Relaxed point defects in CaHfS3 (Pnma)

Each is one defect in a periodic cell, named by the atoms that it adds and removes. Nearby atoms may have rearranged, and its site needn't be the most stable one. Unless it was free, the lattice is the bulk crystal's, which may come from another functional.

Hf in place of one S atom (Ca16Hf17S47, charge +6), loosely relaxed in r2SCAN+rVV10:
80
Lattice="8.3312 -7.393 0 8.3312 7.393 0 0 0 13.821" pbc="T T T"
Hf 9.708 -2.901 0.395
S 5.441 -2.734 0.366
S 5.486 0.93 0.391
S 13.702 0.93 0.385
S 5.441 4.599 0.371
Hf 9.739 4.786 0.451
Hf 1.584 0.927 0.805
Hf 9.903 0.935 0.752
S 8.159 -4.625 1.436
S 8.145 6.498 1.449
S 8.347 -1.012 1.505
S 8.35 2.874 1.52
Ca 5.573 -0.944 2.459
Ca 5.559 2.787 2.465
Ca 13.331 -0.904 2.585
S 2.624 -0.79 2.642
Ca 13.321 2.751 2.586
S 10.962 -4.833 2.651
S 10.964 0.917 2.947
S 14.944 0.923 3.962
S 6.72 -2.732 4.069
S 6.818 0.92 4.129
S 6.714 4.566 4.074
Ca 8.988 -0.869 4.335
Ca 8.986 2.705 4.342
Ca 8.546 -4.572 4.395
Hf 3.14 0.896 4.383
Ca 8.531 6.406 4.407
S 12.411 -1.004 5.401
S 12.412 2.834 5.403
S 4.294 -0.917 5.489
S 4.281 2.729 5.487
S 1.436 0.91 6.092
Hf 13.873 0.911 6.196
Hf 5.743 -2.89 6.313
S 9.736 -2.796 6.322
S 9.733 4.632 6.331
Hf 5.734 4.709 6.317
Hf 5.935 0.917 6.473
S 9.624 0.92 6.488
S 7.059 -4.718 7.246
S 15.38 -0.853 7.246
S 7.049 -1.013 7.426
S 7.045 2.845 7.434
Hf 10.945 -4.549 7.614
Hf 2.622 -1.008 7.616
Hf 10.907 -0.92 7.601
Hf 10.911 2.76 7.602
S 4.145 0.92 8.31
S 12.5 0.917 8.339
S 4.194 -2.773 8.356
S 12.515 -2.787 8.357
Ca 7.591 -2.805 9.573
Ca 7.606 4.645 9.592
Ca 7.513 -6.473 9.672
S 9.801 -4.656 9.696
S 1.475 -0.894 9.698
Ca 7.732 0.922 9.684
S 9.9 -0.97 9.806
S 9.904 2.813 9.812
S 5.675 -4.624 10.879
S 5.741 -0.904 10.875
S 14.01 -0.922 10.881
S 5.753 2.761 10.887
Ca 3.402 0.934 11.067
Ca 3.495 -2.768 11.172
Ca 11.837 -2.774 11.168
Ca 11.721 0.926 11.188
S 8.322 -2.796 12.28
S 8.34 4.664 12.314
S 8.333 -6.461 12.44
S 8.413 0.934 12.421
Hf 6.769 -0.899 13.042
Hf 6.685 -4.664 13.096
Hf 15.025 -0.874 13.097
Hf 6.784 2.77 13.054
S 11.051 -4.669 13.189
S 2.717 -0.856 13.178
S 11.109 -0.989 13.456
S 11.114 2.862 13.49

Hf in place of one S atom (Ca16Hf17S47, charge +3, atomic moments summing to 0.6 μB), loosely relaxed in r2SCAN+rVV10:
80
Lattice="8.3312 -7.393 0 8.3312 7.393 0 0 0 13.821" pbc="T T T"
S 5.488 0.926 0.418
S 5.497 -2.742 0.488
S 5.498 4.593 0.491
Hf 9.86 -2.78 0.621
Hf 1.58 0.921 0.603
Hf 9.859 4.622 0.621
Hf 9.82 0.92 0.682
S 13.883 0.926 0.66
S 8.262 -0.953 1.431
S 8.263 2.796 1.431
S 8.346 -4.656 1.488
S 8.346 6.5 1.487
Ca 13.05 -0.982 2.556
Ca 13.054 2.829 2.559
Ca 5.112 -0.927 2.651
S 2.81 0.926 2.739
Ca 5.112 2.775 2.651
S 11.023 -2.759 2.778
S 11.025 4.606 2.777
S 10.921 0.924 2.869
S 6.873 -2.893 4.041
S 6.87 0.924 4.014
S 6.878 4.741 4.036
Ca 9.49 -4.57 4.094
Ca 1.163 -0.974 4.089
Ca 9.073 -0.945 4.171
Ca 9.076 2.792 4.17
S 7.764 -6.473 5.066
S 4.228 -0.929 5.362
S 12.567 -0.896 5.41
S 12.564 2.74 5.411
S 4.235 2.778 5.362
Hf 5.82 -2.792 6.193
Hf 5.843 0.923 6.234
Hf 5.831 4.639 6.186
S 9.735 -2.813 6.339
S 9.731 4.667 6.339
S 9.693 0.926 6.352
Hf 13.948 0.923 6.376
S 7.042 -0.955 7.371
S 7.044 2.799 7.37
Hf 8.697 -6.469 7.483
Hf 11.241 -4.481 7.479
Hf 2.902 -1.058 7.481
Hf 10.891 -0.92 7.514
Hf 10.893 2.777 7.515
S 6.926 -4.652 7.66
S 15.255 -0.895 7.662
S 4.255 0.923 8.279
S 4.236 -2.877 8.379
S 12.568 -2.661 8.374
S 12.454 0.926 8.425
S 9.687 -4.835 9.38
S 1.343 -0.71 9.383
Ca 7.514 0.925 9.596
Ca 7.471 -2.757 9.676
S 9.793 -0.975 9.705
S 9.795 2.823 9.706
Ca 7.469 4.601 9.677
Ca 15.073 0.921 9.987
S 5.633 -0.925 10.929
S 5.631 2.771 10.931
Ca 3.403 0.922 11.042
Ca 3.273 -2.763 11.123
Ca 11.599 -2.781 11.121
S 5.434 -4.525 11.171
S 13.764 -1.022 11.171
Ca 11.416 0.923 11.163
S 8.248 -6.468 12.323
S 8.314 -2.806 12.34
S 8.344 0.926 12.327
S 8.314 4.657 12.34
Hf 6.741 -0.913 13.114
Hf 6.742 2.767 13.115
Hf 6.752 -4.612 13.248
S 11.084 -4.625 13.21
S 2.753 -0.924 13.212
Hf 15.083 -0.928 13.248
S 11.12 -0.915 13.376
S 11.12 2.759 13.376

Hf in place of one S atom (Ca16Hf17S47, charge +5, atomic moments summing to 0.6 μB), relaxed in r2SCAN+rVV10:
80
Lattice="8.3312 -7.393 0 8.3312 7.393 0 0 0 13.821" pbc="T T T"
S 5.386 -2.762 0.349
S 5.385 4.611 0.347
S 5.408 0.925 0.371
Hf 1.419 0.922 0.456
S 13.772 0.925 0.498
Hf 9.742 -2.811 0.672
Hf 9.669 0.923 0.72
Hf 9.741 4.655 0.674
S 8.205 -4.706 1.475
S 8.124 -0.966 1.461
S 8.124 2.811 1.462
S 8.205 6.55 1.475
Ca 12.748 -0.987 2.352
Ca 12.75 2.834 2.358
Ca 5.18 -1.016 2.539
Ca 5.174 2.864 2.538
S 2.712 0.926 2.74
S 10.835 -2.844 2.879
S 10.769 0.924 2.924
S 10.835 4.693 2.881
S 6.732 -2.915 4.017
S 6.718 0.926 4.036
S 6.729 4.76 4.017
Ca 8.976 -4.443 4.116
Ca 8.969 6.287 4.121
Ca 8.967 -0.92 4.192
Ca 8.967 2.766 4.192
Hf 3.307 0.92 5.005
S 4.27 -1.158 5.426
S 12.499 -0.833 5.442
S 12.506 2.674 5.437
S 4.266 3.001 5.424
S 1.234 0.922 6.201
Hf 5.804 -2.947 6.28
Hf 5.801 4.785 6.281
S 9.649 -2.769 6.372
Hf 6.015 0.92 6.38
S 9.557 0.925 6.442
S 9.654 4.613 6.373
Hf 13.752 0.919 6.641
S 7.047 -4.728 7.42
S 15.38 -0.824 7.413
S 7.015 -1.032 7.456
S 7.012 2.875 7.457
Hf 10.808 -0.917 7.572
Hf 10.813 2.765 7.573
Hf 10.898 -4.451 7.673
Hf 2.571 -1.094 7.672
S 4.064 0.925 8.084
S 4.153 -2.829 8.34
S 12.481 -2.717 8.341
S 12.372 0.921 8.533
Ca 7.664 0.922 9.614
Ca 7.505 -6.473 9.688
Ca 7.555 -2.785 9.658
Ca 7.557 4.63 9.657
S 9.842 -4.646 9.79
S 1.513 -0.903 9.789
S 9.867 -0.947 9.812
S 9.868 2.792 9.81
S 5.623 -4.642 10.944
S 5.656 -0.914 10.863
S 13.954 -0.907 10.943
S 5.658 2.76 10.863
Ca 3.479 0.924 11.106
Ca 3.439 -2.791 11.198
Ca 11.771 -2.757 11.196
Ca 11.67 0.923 11.331
S 8.262 -6.468 12.322
S 8.323 0.925 12.347
S 8.285 -2.786 12.367
S 8.285 4.637 12.366
Hf 6.682 -4.607 13.134
Hf 6.702 -0.907 13.058
Hf 15.013 -0.934 13.135
Hf 6.703 2.759 13.059
S 11.049 -4.612 13.317
S 2.718 -0.937 13.32
S 11.061 -0.92 13.512
S 11.061 2.764 13.512

Hf in place of one Ca atom (Ca15Hf17S48, charge +2), relaxed in r2SCAN+rVV10:
80
Lattice="8.3312 -7.393 0 8.3312 7.393 0 0 0 13.821" pbc="T T T"
S 5.46 -2.752 0.531
S 13.814 0.924 0.538
S 5.462 4.603 0.532
Hf 9.907 -2.777 0.587
Hf 1.526 0.918 0.623
S 5.533 0.925 0.627
Hf 9.911 0.919 0.622
Hf 9.909 4.612 0.59
S 8.339 -4.601 1.397
S 8.356 -0.955 1.421
S 8.357 2.796 1.42
S 8.341 6.442 1.396
Ca 13.277 -0.925 2.741
Ca 13.276 2.771 2.74
S 10.995 -2.797 2.783
Ca 4.954 -0.925 2.781
S 2.648 0.924 2.805
S 10.983 0.923 2.822
Ca 4.953 2.772 2.782
S 10.995 4.643 2.786
S 6.845 -2.769 4.065
S 6.882 0.922 4.089
S 15.181 0.924 4.063
S 6.845 4.615 4.067
Ca 9.117 -4.626 4.163
Ca 9.149 -0.934 4.169
Ca 9.146 2.78 4.17
Ca 9.115 6.473 4.164
S 4.219 -0.898 5.511
S 12.531 -0.933 5.472
S 4.216 2.739 5.512
S 12.531 2.776 5.471
Hf 5.779 -2.792 6.267
Hf 5.828 0.921 6.274
Hf 14.096 0.919 6.261
Hf 5.777 4.629 6.268
S 9.708 -2.798 6.401
S 1.401 0.924 6.409
S 9.698 0.926 6.381
S 9.708 4.649 6.404
S 7.03 -4.633 7.457
Hf 10.97 -4.613 7.547
Hf 2.641 -0.926 7.547
S 7.013 -0.94 7.468
S 15.36 -0.918 7.458
S 7.013 2.784 7.471
Hf 10.929 -0.919 7.556
Hf 10.932 2.773 7.556
S 4.19 -2.784 8.359
S 12.518 -2.759 8.358
S 12.5 0.924 8.353
S 4.193 0.924 8.46
Ca 7.468 -2.763 9.628
Ca 7.598 0.924 9.611
Ca 7.492 4.613 9.627
Ca 7.484 -6.469 9.659
S 9.81 -0.962 9.741
S 9.813 2.805 9.743
S 10.037 -4.767 9.875
S 1.703 -0.782 9.875
S 5.646 -4.604 10.958
S 13.981 -0.946 10.956
S 5.459 -0.783 11.039
Hf 3.398 0.925 11.025
S 5.458 2.627 11.041
Ca 3.381 -2.805 11.068
Ca 11.713 -2.743 11.068
Ca 11.684 0.922 11.055
S 8.254 -2.747 12.337
S 8.255 4.594 12.34
S 8.238 -6.468 12.367
S 8.266 0.925 12.364
S 11.123 -4.75 13.102
S 2.792 -0.801 13.101
Hf 6.695 -4.613 13.172
Hf 6.714 -0.906 13.229
S 11.129 -0.928 13.248
Hf 15.026 -0.924 13.171
Hf 6.713 2.762 13.228
S 11.13 2.768 13.249
